Relaxed structures: I41/amd MoB(001) on Fm-3m Cu(100)

9 cells of MoB(001) on 13 of Cu(100), with [100] along [015]; the film is strained by −2.6% and −2.6% in the plane and +2.5% along its normal. The learned potential PET-MAD placed the film on the substrate, for up to three pairs of terminations. DFT then relaxed up to 6 Å on each side of the interface, with the rest of the substrate held and the rest of the film rigid, and the same atoms of each slab alone.

The interface (54 B, 91 Cu and 54 Mo atoms), relaxed in r2SCAN+rVV10:
199
Lattice="-7.5718 -5.0479 0 5.0479 -7.5718 0 0 0 38.4" pbc="T T F"
Cu -2.524 -10.097 7.32
Cu 0 -10.097 7.32
Cu -5.048 -7.573 7.32
Cu -2.524 -7.573 7.32
Cu 0 -7.573 7.32
Cu 2.524 -7.573 7.32
Cu -5.048 -5.049 7.32
Cu -2.524 -5.049 7.32
Cu 0 -5.049 7.32
Cu 2.524 -5.049 7.32
Cu -2.524 -2.525 7.32
Cu 0 -2.525 7.32
Cu 0 -0.001 7.32
Cu -1.263 -11.359 9.038
Cu -3.787 -8.835 9.038
Cu -1.263 -8.835 9.038
Cu 1.261 -8.835 9.038
Cu -6.31 -6.311 9.038
Cu -3.787 -6.311 9.038
Cu -1.263 -6.311 9.038
Cu 1.261 -6.311 9.038
Cu 3.785 -6.311 9.038
Cu -3.787 -3.787 9.038
Cu -1.263 -3.787 9.038
Cu 1.261 -3.787 9.038
Cu -1.263 -1.263 9.038
Cu -2.523 -10.095 10.816
Cu 0.001 -10.095 10.816
Cu -5.047 -7.571 10.816
Cu -2.523 -7.571 10.816
Cu 0.001 -7.571 10.816
Cu 2.525 -7.571 10.816
Cu -7.571 -5.047 10.816
Cu -5.047 -5.047 10.816
Cu -2.523 -5.047 10.816
Cu 0.001 -5.047 10.816
Cu 2.525 -5.047 10.816
Cu -2.523 -2.523 10.816
Cu 0.001 -2.523 10.816
Cu -1.262 -11.358 12.57
Cu -3.786 -8.834 12.57
Cu -1.262 -8.834 12.57
Cu 1.262 -8.834 12.57
Cu -6.31 -6.31 12.57
Cu -3.786 -6.31 12.57
Cu -1.262 -6.31 12.57
Cu 1.262 -6.31 12.57
Cu 3.786 -6.31 12.57
Cu -3.786 -3.786 12.57
Cu -1.262 -3.786 12.57
Cu 1.262 -3.786 12.57
Cu -1.262 -1.262 12.57
Cu -2.518 -10.088 14.314
Cu 0.01 -10.1 14.316
Cu -5.064 -7.593 14.337
Cu -2.509 -7.55 14.337
Cu 2.504 -7.556 14.338
Cu 5.039 -7.567 14.316
Cu -5.053 -5.058 14.314
Cu -2.501 -2.54 14.337
Cu -0.018 -2.536 14.35
Cu 0.02 -7.56 14.351
Cu -2.509 -5.067 14.351
Cu 0.001 -5.049 14.363
Cu 2.511 -5.03 14.351
Cu -1.257 -11.357 16.065
Cu 1.298 -8.901 16.087
Cu -3.723 -8.804 16.081
Cu -1.219 -8.839 16.057
Cu -6.358 -6.305 16.06
Cu -3.852 -6.341 16.085
Cu 3.794 -6.264 16.06
Cu -3.789 -3.833 16.055
Cu -1.296 -1.196 16.089
Cu -1.239 -6.317 16.16
Cu 1.269 -6.291 16.161
Cu -1.261 -3.806 16.159
Cu 1.24 -3.781 16.159
Cu -2.589 -12.425 17.899
Cu 0.087 -10.288 17.9
Cu -2.317 -10.021 17.902
Cu 0.117 -7.818 17.878
Cu -5.154 -7.567 17.89
Cu -2.46 -7.576 17.883
Cu 2.532 -7.477 17.898
Cu -2.754 -5.165 17.878
Cu -5.23 -5.124 17.9
Cu 2.774 -4.923 17.884
Cu -2.524 -2.624 17.892
Cu -0.13 -2.272 17.896
Cu 0.003 -5.05 17.952
B -3.378 -10.975 19.51
B -0.843 -9.226 19.516
B -6.675 -5.939 19.497
B -4.142 -4.187 19.503
B -5.017 -8.464 19.753
B 1.672 -7.585 19.777
B -2.497 -6.704 19.762
B -1.619 -2.533 19.762
B 0.028 -5.06 19.945
Mo -1.237 -11.368 20.104
Mo 1.28 -9.656 20.189
Mo -2.944 -8.851 20.189
Mo 3.819 -8.033 20.186
Mo -4.569 -6.314 20.177
Mo 2.102 -5.523 20.25
Mo -2.046 -4.596 20.244
Mo 0.492 -2.988 20.243
Mo -0.435 -7.132 20.251
Mo -3.336 -10.958 22
Mo -0.823 -9.269 22.002
Mo -6.694 -5.898 21.996
Mo -4.181 -4.21 21.997
Mo -5.013 -8.424 22.076
Mo 1.707 -7.591 22.084
Mo -2.504 -6.741 22.079
Mo 0.027 -5.059 22.148
Mo -1.652 -2.529 22.078
B -1.234 -11.37 22.718
B 1.284 -9.688 22.755
B -2.916 -8.851 22.758
B 3.82 -8.004 22.754
B -0.399 -7.169 22.788
B -4.601 -6.316 22.756
B 2.137 -5.484 22.787
B -2.083 -4.634 22.786
B 0.454 -2.949 22.785
B -2.489 -12.21 23.761
B 0.021 -10.53 23.763
B -4.169 -9.694 23.799
B 2.552 -8.846 23.818
B -1.656 -8.015 23.801
B -5.86 -7.151 23.797
B 0.874 -6.331 23.847
B -3.348 -5.472 23.799
B -0.819 -3.787 23.845
Mo -2.073 -10.117 24.519
Mo 0.439 -8.438 24.544
Mo -3.759 -7.583 24.544
Mo 2.989 -6.742 24.542
Mo -5.444 -5.051 24.518
Mo -2.934 -3.377 24.541
Mo -0.383 -1.68 24.543
Mo -1.246 -5.906 24.562
Mo 1.301 -4.211 24.561
Mo -2.496 -12.211 26.35
Mo 0.028 -10.528 26.35
Mo -4.179 -9.687 26.35
Mo 2.552 -8.845 26.35
Mo -1.655 -8.004 26.35
Mo -5.861 -7.163 26.35
Mo 0.869 -6.321 26.35
Mo -3.338 -5.48 26.35
Mo -0.813 -3.797 26.35
B -2.077 -10.107 27.08
B 0.447 -8.425 27.08
B -3.76 -7.583 27.08
B 2.971 -6.742 27.08
B -1.236 -5.901 27.08
B -5.442 -5.059 27.08
B 1.288 -4.218 27.08
B -2.918 -3.377 27.08
B -0.394 -1.694 27.08
B -1.236 -11.369 28.134
B 1.288 -9.686 28.134
B -2.919 -8.845 28.134
B 3.812 -8.003 28.134
B -0.395 -7.162 28.134
B -4.601 -6.321 28.134
B 2.129 -5.479 28.134
B -2.078 -4.638 28.134
B 0.446 -2.955 28.134
Mo -3.338 -10.947 28.817
Mo -0.814 -9.265 28.817
Mo -5.02 -8.424 28.817
Mo 1.71 -7.582 28.817
Mo -2.496 -6.741 28.817
Mo -6.703 -5.9 28.817
Mo 0.027 -5.058 28.817
Mo -4.179 -4.217 28.817
Mo -1.655 -2.534 28.817
Mo -1.235 -11.362 30.754
Mo 1.288 -9.679 30.754
Mo -2.918 -8.838 30.754
Mo 3.812 -7.997 30.754
Mo -0.394 -7.155 30.754
Mo -4.601 -6.314 30.754
Mo 2.13 -5.473 30.754
Mo -2.077 -4.631 30.754
Mo 0.447 -2.949 30.754
B -3.339 -10.941 31.09
B -0.815 -9.258 31.09
B -5.022 -8.417 31.09
B 1.709 -7.576 31.09
B -2.498 -6.734 31.09
B -6.705 -5.893 31.09
B 0.026 -5.051 31.09
B -4.181 -4.21 31.09
B -1.657 -2.528 31.09

The strained slab of I41/amd MoB(001) alone (54 B and 54 Mo atoms), relaxed in r2SCAN+rVV10:
108
Lattice="-7.5718 -5.0479 0 5.0479 -7.5718 0 0 0 25.6" pbc="T T F"
B -3.337 -10.95 7.089
B -0.813 -9.268 7.089
B -5.019 -8.426 7.089
B 1.711 -7.585 7.089
B -2.495 -6.744 7.089
B -6.702 -5.902 7.089
B 0.029 -5.061 7.089
B -4.178 -4.22 7.089
B -1.654 -2.537 7.089
Mo -1.233 -11.371 7.554
Mo 1.291 -9.688 7.554
Mo -2.916 -8.847 7.554
Mo 3.814 -8.006 7.554
Mo -0.392 -7.164 7.554
Mo -4.599 -6.323 7.554
Mo 2.132 -5.481 7.554
Mo -2.075 -4.64 7.554
Mo 0.449 -2.958 7.554
Mo -3.337 -10.95 9.408
Mo -0.813 -9.268 9.408
Mo -5.019 -8.426 9.407
Mo 1.711 -7.585 9.407
Mo -2.495 -6.744 9.407
Mo -6.702 -5.902 9.407
Mo 0.028 -5.061 9.407
Mo -4.178 -4.22 9.407
Mo -1.654 -2.537 9.407
B -1.233 -11.371 10.116
B 1.29 -9.688 10.116
B -2.916 -8.847 10.116
B 3.814 -8.005 10.116
B -0.392 -7.164 10.116
B -4.599 -6.323 10.116
B 2.132 -5.482 10.116
B -2.075 -4.64 10.116
B 0.449 -2.958 10.116
B -2.495 -12.212 11.159
B 0.029 -10.529 11.159
B -4.178 -9.688 11.159
B 2.553 -8.847 11.159
B -1.654 -8.005 11.159
B -5.861 -7.164 11.159
B 0.87 -6.323 11.159
B -3.337 -5.482 11.159
B -0.813 -3.799 11.159
Mo -2.075 -10.109 11.893
Mo 0.449 -8.426 11.893
Mo -3.757 -7.585 11.893
Mo 2.973 -6.744 11.893
Mo -1.233 -5.902 11.893
Mo -5.44 -5.061 11.893
Mo 1.291 -4.22 11.893
Mo -2.916 -3.378 11.893
Mo -0.392 -1.696 11.893
Mo -2.495 -12.212 13.707
Mo 0.029 -10.53 13.707
Mo -4.178 -9.688 13.707
Mo 2.553 -8.847 13.707
Mo -1.654 -8.006 13.707
Mo -5.86 -7.164 13.707
Mo 0.87 -6.323 13.707
Mo -3.336 -5.482 13.707
Mo -0.812 -3.799 13.707
B -2.076 -10.109 14.437
B 0.448 -8.426 14.437
B -3.759 -7.585 14.437
B 2.972 -6.744 14.437
B -1.235 -5.902 14.437
B -5.441 -5.061 14.437
B 1.289 -4.22 14.437
B -2.917 -3.378 14.437
B -0.393 -1.696 14.437
B -1.235 -11.37 15.49
B 1.289 -9.688 15.49
B -2.918 -8.846 15.49
B 3.813 -8.005 15.49
B -0.394 -7.164 15.49
B -4.6 -6.322 15.49
B 2.13 -5.481 15.49
B -2.077 -4.64 15.49
B 0.447 -2.957 15.49
Mo -3.337 -10.949 16.173
Mo -0.813 -9.266 16.173
Mo -5.019 -8.425 16.173
Mo 1.711 -7.584 16.173
Mo -2.495 -6.742 16.173
Mo -6.702 -5.901 16.173
Mo 0.028 -5.06 16.173
Mo -4.178 -4.218 16.173
Mo -1.654 -2.536 16.173
Mo -1.234 -11.364 18.111
Mo 1.289 -9.681 18.111
Mo -2.917 -8.84 18.111
Mo 3.813 -7.998 18.111
Mo -0.393 -7.157 18.111
Mo -4.6 -6.316 18.111
Mo 2.131 -5.474 18.111
Mo -2.076 -4.633 18.111
Mo 0.448 -2.95 18.111
B -3.338 -10.942 18.447
B -0.814 -9.26 18.447
B -5.021 -8.418 18.447
B 1.71 -7.577 18.447
B -2.497 -6.736 18.447
B -6.704 -5.894 18.447
B 0.027 -5.053 18.447
B -4.18 -4.212 18.447
B -1.656 -2.529 18.447
